Relaxed structures from a DFT study of the etch step (*O)2SiF2 + COF2(g) → (*O)SiF3 + *OCOF (COF2 breaking the Si-O back bond) on α-quartz SiO2(0001) with 9.7 F per nm²

They can include metastable forms, forms that only their symmetry keeps from distorting, and reference structures, such as a clean host or a free molecule. Many lattices were held, and may come from another functional. Learned potentials proposed many of the starting structures, and made any amorphous part.

A slab (1 C, 16 F, 14 H, 71 O and 35 Si atoms), relaxed in r2SCAN+rVV10 with the first 56 atoms held:
137
Lattice="12.8783 0 0 -6.4392 11.153 0 0 0 25" pbc="T T F"
O 4.898 0.035 6
H 0.004 0.703 6.009
O 0.299 1.628 6
H 8.283 2.296 6.009
O 8.578 3.221 6
H 3.683 3.89 6.009
O 3.978 4.815 6
H -0.916 5.483 6.009
O -0.621 6.408 6
H 7.363 7.076 6.009
O 7.658 8.001 6
H 2.764 8.669 6.009
O 3.058 9.595 6
H -1.836 10.263 6.009
H 6.634 0.006 6.192
H 2.035 1.599 6.192
H 10.314 3.192 6.192
H 5.714 4.786 6.192
H 1.115 6.379 6.192
H -3.484 7.972 6.192
H 4.794 9.565 6.192
O 7.541 0.274 6.441
O 2.942 1.867 6.441
O -1.658 3.46 6.441
O 6.621 5.053 6.441
O 2.022 6.647 6.441
O -2.578 8.24 6.441
O 5.701 9.833 6.441
Si 4.106 0.968 7.098
Si -0.493 2.562 7.098
Si 7.786 4.155 7.098
Si 3.187 5.748 7.098
Si -1.413 7.341 7.098
Si 6.866 8.935 7.098
Si 2.267 10.528 7.098
O 9.677 0.513 7.697
O 5.077 2.107 7.697
O 0.478 3.7 7.697
O 8.757 5.293 7.697
O 4.157 6.887 7.697
O -0.442 8.48 7.697
O -5.042 10.073 7.697
O -0.869 1.538 8.291
O 7.41 3.131 8.291
O 2.81 4.724 8.291
O -1.789 6.317 8.291
O 6.49 7.911 8.291
O 1.891 9.504 8.291
O -2.709 11.097 8.291
Si 10.744 0.739 8.89
Si 6.144 2.333 8.89
Si 1.545 3.926 8.89
Si -3.054 5.519 8.89
Si 5.225 7.113 8.89
Si 0.625 8.706 8.89
Si -3.974 10.299 8.89
O 6.588 0.91 9.509
O 10.326 4.104 9.463
O 5.731 5.698 9.463
O 1.121 7.292 9.48
O -3.425 8.895 9.465
O 4.813 10.481 9.491
O 2.049 2.537 9.556
O 10.048 1.579 10.086
O 5.454 3.175 10.085
O 0.81 4.761 10.063
O 9.151 6.379 10.095
O 4.504 7.932 10.075
O -0.103 9.525 10.078
O -4.649 11.141 10.1
Si 1.75 1.471 10.745
Si 10.011 3.081 10.673
Si 5.4 4.674 10.668
Si 0.777 6.251 10.667
Si -3.735 7.886 10.686
Si 4.445 9.43 10.663
Si -0.174 11.012 10.697
O 2.967 9.714 11.227
O 8.547 3.371 11.285
O 3.935 4.939 11.277
O -0.676 6.527 11.304
O 7.69 8.255 11.278
O 4.819 0.081 11.38
O 0.28 1.711 11.375
O -1.757 3.301 11.824
O 6.499 4.913 11.827
O 1.869 6.423 11.837
O 7.366 0.04 11.858
O 2.832 1.619 11.949
O -2.664 8.082 11.881
O 5.502 9.558 11.877
Si 7.829 4.248 12.44
Si 2.26 10.517 12.441
Si -0.494 2.57 12.509
Si 3.169 5.722 12.468
Si -1.365 7.361 12.507
Si 6.808 8.835 12.481
Si 4.16 0.952 12.582
O 9.651 0.538 12.996
O 8.814 5.399 12.996
O 5.207 2.093 13.073
O 0.488 3.677 13.147
O 4.084 6.876 13.113
O -0.345 8.455 13.124
O -5.302 10.023 13.328
O 6.489 7.653 13.509
O 2.83 4.679 13.645
O 1.983 9.485 13.65
O 11.885 1.625 13.709
O 7.465 3.307 13.69
O -1.76 6.376 13.72
O 3.838 0.028 13.872
Si 10.68 0.714 14.218
Si 6.363 2.268 14.191
Si -3.022 5.526 14.221
Si 5.248 6.941 14.22
Si 0.851 8.505 14.208
Si 1.628 3.836 14.273
F 7.117 0.908 14.439
F 1.444 7.07 14.464
F 4.785 10.447 14.64
F 2.222 2.453 14.724
F 10.356 4.103 14.666
F 5.691 5.501 14.668
C -5.426 10.128 14.661
F 0.859 0.258 14.957
F -2.437 9.094 15.326
F 9.167 6.207 15.447
Si -2.396 10.66 15.38
F 9.981 1.335 15.468
F 5.724 2.738 15.537
F 1.024 4.516 15.544
F 4.745 7.71 15.482
O 7.506 9.276 15.477
F 0.346 8.994 15.601
F -1.047 11.144 15.993
F 2.947 0.038 16.351

A slab (1 C, 16 F, 14 H, 71 O and 35 Si atoms), relaxed in r2SCAN+rVV10 with the first 56 atoms held:
137
Lattice="12.8783 0 0 -6.4392 11.153 0 0 0 25" pbc="T T F"
O 4.898 0.035 6
H 0.004 0.703 6.009
O 0.299 1.628 6
H 8.283 2.296 6.009
O 8.578 3.221 6
H 3.683 3.89 6.009
O 3.978 4.815 6
H -0.916 5.483 6.009
O -0.621 6.408 6
H 7.363 7.076 6.009
O 7.658 8.001 6
H 2.764 8.669 6.009
O 3.058 9.595 6
H -1.836 10.263 6.009
H 6.634 0.006 6.192
H 2.035 1.599 6.192
H 10.314 3.192 6.192
H 5.714 4.786 6.192
H 1.115 6.379 6.192
H -3.484 7.972 6.192
H 4.794 9.565 6.192
O 7.541 0.274 6.441
O 2.942 1.867 6.441
O -1.658 3.46 6.441
O 6.621 5.053 6.441
O 2.022 6.647 6.441
O -2.578 8.24 6.441
O 5.701 9.833 6.441
Si 4.106 0.968 7.098
Si -0.493 2.562 7.098
Si 7.786 4.155 7.098
Si 3.187 5.748 7.098
Si -1.413 7.341 7.098
Si 6.866 8.935 7.098
Si 2.267 10.528 7.098
O 9.677 0.513 7.697
O 5.077 2.107 7.697
O 0.478 3.7 7.697
O 8.757 5.293 7.697
O 4.157 6.887 7.697
O -0.442 8.48 7.697
O -5.042 10.073 7.697
O -0.869 1.538 8.291
O 7.41 3.131 8.291
O 2.81 4.724 8.291
O -1.789 6.317 8.291
O 6.49 7.911 8.291
O 1.891 9.504 8.291
O -2.709 11.097 8.291
Si 10.744 0.739 8.89
Si 6.144 2.333 8.89
Si 1.545 3.926 8.89
Si -3.054 5.519 8.89
Si 5.225 7.113 8.89
Si 0.625 8.706 8.89
Si -3.974 10.299 8.89
O 10.334 4.098 9.437
O 6.586 0.909 9.507
O 5.734 5.7 9.467
O 1.125 7.292 9.467
O -3.442 8.886 9.464
O 4.811 10.478 9.488
O 2.005 2.533 9.582
O 10.085 1.588 10.104
O 5.451 3.177 10.082
O 0.823 4.774 10.066
O 9.156 6.358 10.102
O 4.506 7.935 10.076
O -0.107 9.522 10.077
O -4.651 11.134 10.101
Si 10.08 3.1 10.679
Si 5.413 4.674 10.672
Si 0.788 6.265 10.665
Si -3.753 7.866 10.675
Si 4.448 9.432 10.666
Si -0.18 11.01 10.694
Si 1.731 1.454 10.771
O 7.643 8.159 11.241
O 2.972 9.719 11.234
O 8.631 3.386 11.331
O 3.955 4.953 11.295
O -0.664 6.548 11.308
O 4.815 0.082 11.376
O 0.272 1.636 11.45
O -1.636 3.376 11.767
O 6.531 4.896 11.817
O 1.892 6.47 11.82
O 7.358 0.038 11.855
O -2.692 8.077 11.875
O 5.509 9.56 11.882
O 2.836 1.62 11.95
Si 6.832 8.836 12.44
Si 2.251 10.519 12.44
Si -0.458 2.585 12.548
Si 7.859 4.249 12.456
Si 3.2 5.79 12.455
Si -1.376 7.38 12.497
Si 4.176 0.975 12.573
O 9.621 0.549 13
O 5.218 2.14 13.015
O 8.794 5.43 13.034
O 4.149 6.955 13.047
O -0.378 8.496 13.11
O -5.117 10.021 13.102
O 0.63 3.595 13.175
O 6.528 7.772 13.598
O 1.971 9.486 13.647
O 7.485 3.295 13.697
O 2.856 4.826 13.686
O -1.761 6.396 13.717
O 11.718 1.814 13.767
O 3.917 0.072 13.893
Si 6.34 2.289 14.17
Si 5.259 7.009 14.209
Si 0.808 8.543 14.204
Si 10.59 0.81 14.254
Si 1.747 3.856 14.306
Si -3.051 5.615 14.257
C -5.379 10.621 14.261
O 0.996 0.633 14.435
F 7.026 0.898 14.449
F 1.372 7.103 14.487
F 5.712 5.567 14.642
F 4.784 10.588 14.701
F 2.551 2.596 14.785
F 10.283 4.218 14.808
F -5.506 9.735 15.249
F 9.137 6.405 15.417
F -2.523 9.163 15.378
Si -2.435 10.73 15.419
F 9.806 1.387 15.476
F 5.675 2.781 15.496
F 4.7 7.741 15.471
F 1.061 4.474 15.569
F 0.287 9.075 15.576
F 5.314 0.039 16.127
F 2.842 0.114 16.309

A slab (1 C, 16 F, 14 H, 71 O and 35 Si atoms), relaxed in r2SCAN+rVV10 with the first 56 atoms held:
137
Lattice="12.8783 0 0 -6.4392 11.153 0 0 0 25" pbc="T T F"
O 4.898 0.035 6
H 0.004 0.703 6.009
O 0.299 1.628 6
H 8.283 2.296 6.009
O 8.578 3.221 6
H 3.683 3.89 6.009
O 3.978 4.815 6
H -0.916 5.483 6.009
O -0.621 6.408 6
H 7.363 7.076 6.009
O 7.658 8.001 6
H 2.764 8.669 6.009
O 3.058 9.595 6
H -1.836 10.263 6.009
H 6.634 0.006 6.192
H 2.035 1.599 6.192
H 10.314 3.192 6.192
H 5.714 4.786 6.192
H 1.115 6.379 6.192
H -3.484 7.972 6.192
H 4.794 9.565 6.192
O 7.541 0.274 6.441
O 2.942 1.867 6.441
O -1.658 3.46 6.441
O 6.621 5.053 6.441
O 2.022 6.647 6.441
O -2.578 8.24 6.441
O 5.701 9.833 6.441
Si 4.106 0.968 7.098
Si -0.493 2.562 7.098
Si 7.786 4.155 7.098
Si 3.187 5.748 7.098
Si -1.413 7.341 7.098
Si 6.866 8.935 7.098
Si 2.267 10.528 7.098
O 9.677 0.513 7.697
O 5.077 2.107 7.697
O 0.478 3.7 7.697
O 8.757 5.293 7.697
O 4.157 6.887 7.697
O -0.442 8.48 7.697
O -5.042 10.073 7.697
O -0.869 1.538 8.291
O 7.41 3.131 8.291
O 2.81 4.724 8.291
O -1.789 6.317 8.291
O 6.49 7.911 8.291
O 1.891 9.504 8.291
O -2.709 11.097 8.291
Si 10.744 0.739 8.89
Si 6.144 2.333 8.89
Si 1.545 3.926 8.89
Si -3.054 5.519 8.89
Si 5.225 7.113 8.89
Si 0.625 8.706 8.89
Si -3.974 10.299 8.89
O 6.579 0.909 9.511
O 2.052 2.534 9.542
O 10.326 4.108 9.476
O 5.731 5.697 9.458
O 1.113 7.282 9.459
O -3.428 8.893 9.46
O 4.812 10.491 9.52
O 10.035 1.581 10.077
O 5.451 3.179 10.081
O 0.807 4.754 10.064
O 9.15 6.378 10.092
O 4.521 7.938 10.083
O -0.094 9.525 10.085
O -4.641 11.142 10.104
Si 1.762 1.477 10.74
Si 10.005 3.076 10.678
Si 5.399 4.677 10.665
Si 0.767 6.249 10.65
Si -3.733 7.883 10.681
Si 4.467 9.429 10.694
Si -0.16 11.013 10.708
O 8.54 3.369 11.292
O 3.933 4.949 11.271
O -0.687 6.522 11.286
O 7.692 8.234 11.28
O 2.996 9.69 11.286
O 4.843 0.078 11.418
O 0.296 1.719 11.374
O 7.406 0.055 11.841
O -1.771 3.27 11.839
O 6.501 4.922 11.821
O 1.861 6.443 11.811
O 2.855 1.645 11.928
O -2.662 8.088 11.873
O 5.536 9.549 11.906
Si 7.838 4.272 12.435
Si 3.156 5.742 12.446
Si -0.484 2.567 12.512
Si -1.359 7.368 12.488
Si 6.824 8.786 12.502
Si 2.275 10.528 12.469
Si 4.195 1.019 12.576
O 9.681 0.543 13.017
O 5.261 2.182 12.977
O 8.836 5.426 12.961
O 0.465 3.714 13.126
O 4.067 6.903 13.087
O -0.334 8.462 13.091
O -5.221 9.903 13.382
O 6.492 7.577 13.498
O 2.808 4.719 13.632
O 11.94 1.604 13.718
O 7.483 3.372 13.723
O -1.748 6.399 13.718
O 1.951 9.536 13.701
O 3.905 0.196 13.936
Si 10.722 0.711 14.232
Si 6.367 2.316 14.15
Si -3.03 5.574 14.209
Si 5.221 6.911 14.202
Si 0.834 8.51 14.206
Si 1.595 3.892 14.261
F 7.104 0.947 14.398
F 1.47 7.087 14.427
F 5.614 5.456 14.649
F 2.195 2.523 14.716
F 10.317 4.163 14.718
C -5.414 10.226 14.663
F 4.81 10.437 14.651
O 1.102 0.163 15.111
F 9.132 6.316 15.386
F 7.206 9.164 15.421
F 10.029 1.341 15.481
F 5.661 2.719 15.487
F 0.973 4.593 15.512
F 4.745 7.688 15.47
Si -2.456 11.021 15.511
F 0.266 8.91 15.601
F -2.984 9.55 15.672
F -0.977 11.063 16.011
F 3.223 0.841 16.457

A slab (1 C, 16 F, 14 H, 71 O and 35 Si atoms), relaxed in r2SCAN+rVV10 with the first 56 atoms held:
137
Lattice="12.8783 0 0 -6.4392 11.153 0 0 0 25" pbc="T T F"
O 4.898 0.035 6
H 0.004 0.703 6.009
O 0.299 1.628 6
H 8.283 2.296 6.009
O 8.578 3.222 6
H 3.683 3.89 6.009
O 3.978 4.815 6
H -0.916 5.483 6.009
O -0.621 6.408 6
H 7.363 7.076 6.009
O 7.658 8.001 6
H 2.764 8.669 6.009
O 3.058 9.595 6
H -1.836 10.263 6.009
H 6.634 0.006 6.192
H 2.035 1.599 6.192
H 10.314 3.192 6.192
H 5.714 4.786 6.192
H 1.115 6.379 6.192
H -3.484 7.972 6.192
H 4.794 9.565 6.192
O 7.541 0.274 6.441
O 2.942 1.867 6.441
O -1.658 3.46 6.441
O 6.621 5.054 6.441
O 2.022 6.647 6.441
O -2.578 8.24 6.441
O 5.701 9.833 6.441
Si 4.106 0.968 7.098
Si -0.493 2.562 7.098
Si 7.786 4.155 7.098
Si 3.186 5.748 7.098
Si -1.413 7.342 7.098
Si 6.866 8.935 7.098
Si 2.267 10.528 7.098
O 9.677 0.514 7.697
O 5.077 2.107 7.697
O 0.478 3.7 7.697
O 8.757 5.293 7.697
O 4.157 6.887 7.697
O -0.442 8.48 7.697
O -5.042 10.073 7.697
O -0.869 1.538 8.291
O 7.41 3.131 8.291
O 2.81 4.724 8.291
O -1.789 6.317 8.291
O 6.49 7.911 8.291
O 1.891 9.504 8.291
O -2.709 11.097 8.291
Si 10.744 0.739 8.89
Si 6.144 2.333 8.89
Si 1.545 3.926 8.89
Si -3.054 5.519 8.89
Si 5.224 7.113 8.89
Si 0.625 8.706 8.89
Si -3.974 10.299 8.89
O 6.69 0.918 9.449
O 2.062 2.525 9.509
O 10.3 4.114 9.511
O 5.712 5.689 9.471
O 1.119 7.295 9.497
O -3.46 8.907 9.512
O 4.825 10.494 9.513
O 10.024 1.576 10.073
O 5.456 3.147 10.1
O 0.826 4.745 10.073
O 9.122 6.406 10.086
O 4.532 7.947 10.088
O -0.108 9.53 10.063
O -4.68 11.146 10.08
Si -0.146 11.036 10.621
Si 1.704 1.482 10.691
Si 9.948 3.063 10.691
Si 5.377 4.656 10.667
Si 0.793 6.236 10.675
Si -3.745 7.896 10.744
Si 4.479 9.442 10.697
O 4.804 0.222 11.127
O 3.894 4.877 11.25
O 0.233 1.761 11.284
O 8.472 3.323 11.286
O -0.661 6.46 11.312
O 2.99 9.729 11.253
O 7.774 8.345 11.498
O 7.303 0.004 11.868
O 2.773 1.632 11.91
O -1.852 3.245 11.882
O 6.447 4.879 11.854
O 1.878 6.393 11.854
O -2.6 8.037 11.872
O 5.541 9.585 11.906
Si 4.095 0.873 12.416
Si 2.217 10.502 12.448
Si -0.555 2.507 12.486
Si 7.734 4.136 12.48
Si 3.149 5.628 12.474
Si -1.358 7.263 12.525
Si 6.807 8.918 12.662
O 9.55 0.564 13.019
O 8.725 5.253 13.091
O 4.099 6.735 13.138
O 5.085 1.829 13.232
O 0.379 3.618 13.184
O -0.345 8.331 13.192
O -2.812 10.721 13.319
O 11.916 1.417 13.598
O 2.781 4.534 13.599
O 6.44 7.671 13.612
O 1.945 9.449 13.637
O 7.302 3.137 13.654
O -1.8 6.233 13.683
O -5.488 10.046 13.694
Si 10.667 0.6 14.177
Si 0.871 8.437 14.249
Si 6.288 2.07 14.289
Si 1.577 3.711 14.255
Si -3.056 5.422 14.254
Si 5.234 6.858 14.265
C -2.246 10.273 14.422
F 1.517 7.019 14.487
F 4.601 10.244 14.48
F 7.171 0.804 14.585
F 2.088 2.27 14.634
F -2.685 9.021 14.64
F 5.758 5.443 14.708
F 10.318 4.017 14.757
O -1.482 10.811 15.147
Si -5.498 10.295 15.292
F 10.109 1.233 15.488
F 9.191 6.186 15.465
F 4.638 7.559 15.529
F 5.693 2.609 15.627
F 1.071 4.385 15.571
F 0.39 8.904 15.656
F -0.051 0.257 15.782
F -4.115 10.838 15.787
F 7.065 8.975 16.067
